Relaxed structures: Pnma Sr2Si(100) on P63/mmc MoTe2(0001)

2 cells of Sr2Si(100) on 9 of MoTe2(0001), with [010] along [11-20]; the film is strained by +3.9% and −3.6% in the plane and +0.3% along its normal. The learned potential PET-MAD placed the film on the substrate, for up to three pairs of terminations. DFT then relaxed up to 6 Å on each side of the interface, with the rest of the substrate held and the rest of the film rigid, and the same atoms of each slab alone.

The interface (36 Mo, 24 Si, 48 Sr and 72 Te atoms), relaxed in r2SCAN+rVV10:
180
Lattice="10.6375 0 0 -5.3187 9.2123 0 0 0 64.8" pbc="T T F"
Te 1.768 1.024 6.856
Te 5.314 1.024 6.856
Te 8.86 1.024 6.856
Te -0.005 4.094 6.856
Te 3.541 4.094 6.856
Te 7.087 4.094 6.856
Te -1.778 7.165 6.856
Te 1.768 7.165 6.856
Te 5.314 7.165 6.856
Mo -0.007 2.048 8.645
Mo 3.539 2.048 8.645
Mo 7.085 2.048 8.645
Mo -1.78 5.119 8.645
Mo 1.766 5.119 8.645
Mo 5.312 5.119 8.645
Mo -3.553 8.19 8.645
Mo -0.007 8.19 8.645
Mo 3.539 8.19 8.645
Te 1.767 1.024 10.439
Te 5.313 1.024 10.439
Te 8.859 1.024 10.439
Te -0.006 4.094 10.439
Te 3.54 4.094 10.439
Te 7.086 4.094 10.439
Te -1.779 7.165 10.439
Te 1.767 7.165 10.439
Te 5.313 7.165 10.439
Te 0 2.047 13.917
Te 3.546 2.047 13.917
Te 7.092 2.047 13.917
Te -1.773 5.118 13.917
Te 1.773 5.118 13.917
Te 5.319 5.118 13.917
Te -3.546 8.189 13.917
Te 0 8.189 13.917
Te 3.546 8.189 13.917
Mo 1.773 1.024 15.712
Mo 5.319 1.024 15.712
Mo 8.865 1.024 15.712
Mo 0 4.094 15.712
Mo 3.546 4.094 15.712
Mo 7.092 4.094 15.712
Mo -1.773 7.165 15.712
Mo 1.773 7.165 15.712
Mo 5.319 7.165 15.712
Te 0 2.047 17.508
Te 3.546 2.047 17.508
Te 7.092 2.047 17.508
Te -1.773 5.118 17.508
Te 1.773 5.118 17.508
Te 5.319 5.118 17.508
Te -3.546 8.189 17.508
Te 0 8.189 17.508
Te 3.546 8.189 17.508
Te 1.773 1.024 21.037
Te 5.319 1.024 21.037
Te 8.865 1.024 21.037
Te 0 4.094 21.037
Te 3.546 4.094 21.037
Te 7.092 4.094 21.037
Te -1.773 7.165 21.037
Te 1.773 7.165 21.037
Te 5.319 7.165 21.037
Mo 0 2.047 22.832
Mo 3.546 2.047 22.832
Mo 7.092 2.047 22.832
Mo -1.773 5.118 22.832
Mo 1.773 5.118 22.832
Mo 5.319 5.118 22.832
Mo -3.546 8.189 22.832
Mo 0 8.189 22.832
Mo 3.546 8.189 22.832
Te 1.773 1.024 24.627
Te 5.319 1.024 24.627
Te 8.865 1.024 24.627
Te 0 4.094 24.627
Te 3.546 4.094 24.627
Te 7.092 4.094 24.627
Te -1.773 7.165 24.627
Te 1.773 7.165 24.627
Te 5.319 7.165 24.627
Te -0.01 2.058 28.089
Te 3.554 2.059 28.09
Te -1.774 5.11 28.067
Te 5.319 5.11 28.07
Te 0.007 8.18 28.109
Te 3.536 8.18 28.11
Te 7.09 2.031 28.161
Te 1.772 5.108 28.193
Te -3.548 8.197 28.159
Mo 5.26 0.996 29.923
Mo 8.921 0.997 29.923
Mo 1.771 1.12 29.904
Mo -0.087 4.064 29.923
Mo 3.632 4.065 29.925
Mo 7.093 4.153 29.885
Mo -1.722 7.104 29.901
Mo 5.265 7.106 29.903
Mo 1.771 7.213 29.944
Te 7.09 2.042 31.632
Te -3.546 8.217 31.581
Te 1.771 5.071 31.66
Te -0.032 8.191 31.741
Te 3.574 8.191 31.743
Te -0.002 2.052 31.752
Te 3.546 2.053 31.754
Te -1.801 5.108 31.753
Te 5.346 5.106 31.755
Sr 1.76 7.019 34.427
Sr -3.586 6.885 34.538
Sr 1.746 3.059 34.755
Sr 7.061 3.067 34.852
Si -0.903 5.105 35.847
Si 4.386 5.108 35.849
Si 1.744 0.385 36.311
Si 7.066 0.406 36.335
Sr -0.909 8.13 36.858
Sr 4.402 8.129 36.87
Sr -0.899 2.501 37.759
Sr 4.388 2.503 37.762
Sr 1.747 5.698 38.12
Sr 7.071 5.715 38.176
Sr 1.745 0.29 39.405
Sr 7.063 0.291 39.411
Si -0.917 7.883 40.068
Si 4.401 7.883 40.068
Si 1.746 3.276 40.186
Si 7.065 3.276 40.186
Sr -0.904 4.875 40.907
Sr 4.415 4.875 40.907
Sr 4.411 1.176 42.015
Sr 9.73 1.176 42.015
Sr -3.56 7.087 42.296
Sr 1.759 7.087 42.296
Sr 1.756 3.385 43.403
Sr 7.075 3.385 43.403
Si -0.887 4.99 44.122
Si 4.431 4.99 44.122
Si 1.769 0.382 44.245
Si 7.088 0.382 44.245
Sr -0.905 7.995 44.967
Sr 4.414 7.995 44.967
Sr -0.9 2.482 46.072
Sr 4.419 2.482 46.072
Sr 1.753 5.779 46.352
Sr 7.072 5.779 46.352
Sr 1.756 0.27 47.461
Sr 7.074 0.27 47.461
Si -0.917 7.883 48.186
Si 4.401 7.883 48.186
Si 1.746 3.276 48.304
Si 7.065 3.276 48.304
Sr -0.904 4.875 49.024
Sr 4.415 4.875 49.024
Sr 4.411 1.176 50.132
Sr 9.73 1.176 50.132
Sr -3.56 7.087 50.413
Sr 1.759 7.087 50.413
Sr 1.756 3.385 51.52
Sr 7.075 3.385 51.52
Si -0.887 4.99 52.239
Si 4.431 4.99 52.239
Si 1.769 0.382 52.362
Si 7.088 0.382 52.362
Sr -0.893 7.996 53.018
Sr 4.426 7.996 53.018
Sr -0.898 2.506 54.221
Sr 4.421 2.506 54.221
Sr 1.773 5.767 54.561
Sr 7.092 5.767 54.561
Sr 1.761 0.172 55.567
Sr 7.08 0.172 55.567
Si -0.902 7.968 56.144
Si 4.416 7.968 56.144
Si 1.772 3.22 56.688
Si 7.091 3.22 56.688
Sr -0.893 5.24 57.389
Sr 4.425 5.24 57.389
Sr 4.425 1.379 57.915
Sr 9.744 1.379 57.915

The strained slab of Pnma Sr2Si(100) alone (24 Si and 48 Sr atoms), relaxed in r2SCAN+rVV10:
72
Lattice="10.6375 0 0 -5.3187 9.2123 0 0 0 38.4" pbc="T T F"
Sr -3.576 6.934 7.499
Sr 1.746 6.933 7.499
Sr 1.745 3.078 7.981
Sr 7.063 3.079 7.983
Si -0.918 5.107 8.712
Si 4.401 5.106 8.708
Si 1.744 0.349 9.282
Si 7.067 0.348 9.28
Sr -0.914 8.141 9.835
Sr 4.405 8.135 9.839
Sr -0.913 2.542 10.8
Sr 4.404 2.548 10.803
Sr 1.745 5.812 11.208
Sr 7.074 5.811 11.208
Sr 1.742 0.325 12.385
Sr 7.061 0.326 12.383
Si -0.92 7.916 13.05
Si 4.398 7.916 13.05
Si 1.743 3.31 13.168
Si 7.061 3.31 13.168
Sr -0.907 4.909 13.888
Sr 4.412 4.909 13.888
Sr 4.408 1.209 14.996
Sr 9.727 1.209 14.996
Sr -3.563 7.12 15.277
Sr 1.756 7.12 15.277
Sr 1.753 3.419 16.384
Sr 7.072 3.419 16.384
Si -0.891 5.024 17.104
Si 4.428 5.024 17.104
Si 1.766 0.416 17.227
Si 7.085 0.416 17.227
Sr -0.908 8.029 17.948
Sr 4.411 8.029 17.948
Sr -0.903 2.515 19.053
Sr 4.416 2.515 19.053
Sr 1.75 5.813 19.334
Sr 7.069 5.813 19.334
Sr 1.753 0.304 20.442
Sr 7.071 0.304 20.442
Si -0.92 7.916 21.167
Si 4.398 7.916 21.167
Si 1.743 3.31 21.285
Si 7.061 3.31 21.285
Sr -0.907 4.909 22.006
Sr 4.412 4.909 22.006
Sr 4.408 1.209 23.113
Sr 9.727 1.209 23.113
Sr -3.563 7.12 23.395
Sr 1.756 7.12 23.395
Sr 1.753 3.419 24.502
Sr 7.072 3.419 24.502
Si -0.891 5.024 25.221
Si 4.428 5.024 25.221
Si 1.766 0.416 25.344
Si 7.085 0.416 25.344
Sr -0.896 8.029 26
Sr 4.423 8.029 26
Sr -0.901 2.54 27.203
Sr 4.418 2.54 27.203
Sr 1.77 5.801 27.542
Sr 7.088 5.801 27.542
Sr 1.758 0.206 28.549
Sr 7.076 0.206 28.549
Si -0.905 8.001 29.126
Si 4.413 8.001 29.126
Si 1.769 3.254 29.669
Si 7.088 3.254 29.669
Sr -0.897 5.274 30.371
Sr 4.422 5.274 30.371
Sr 4.422 1.413 30.897
Sr 9.741 1.413 30.897
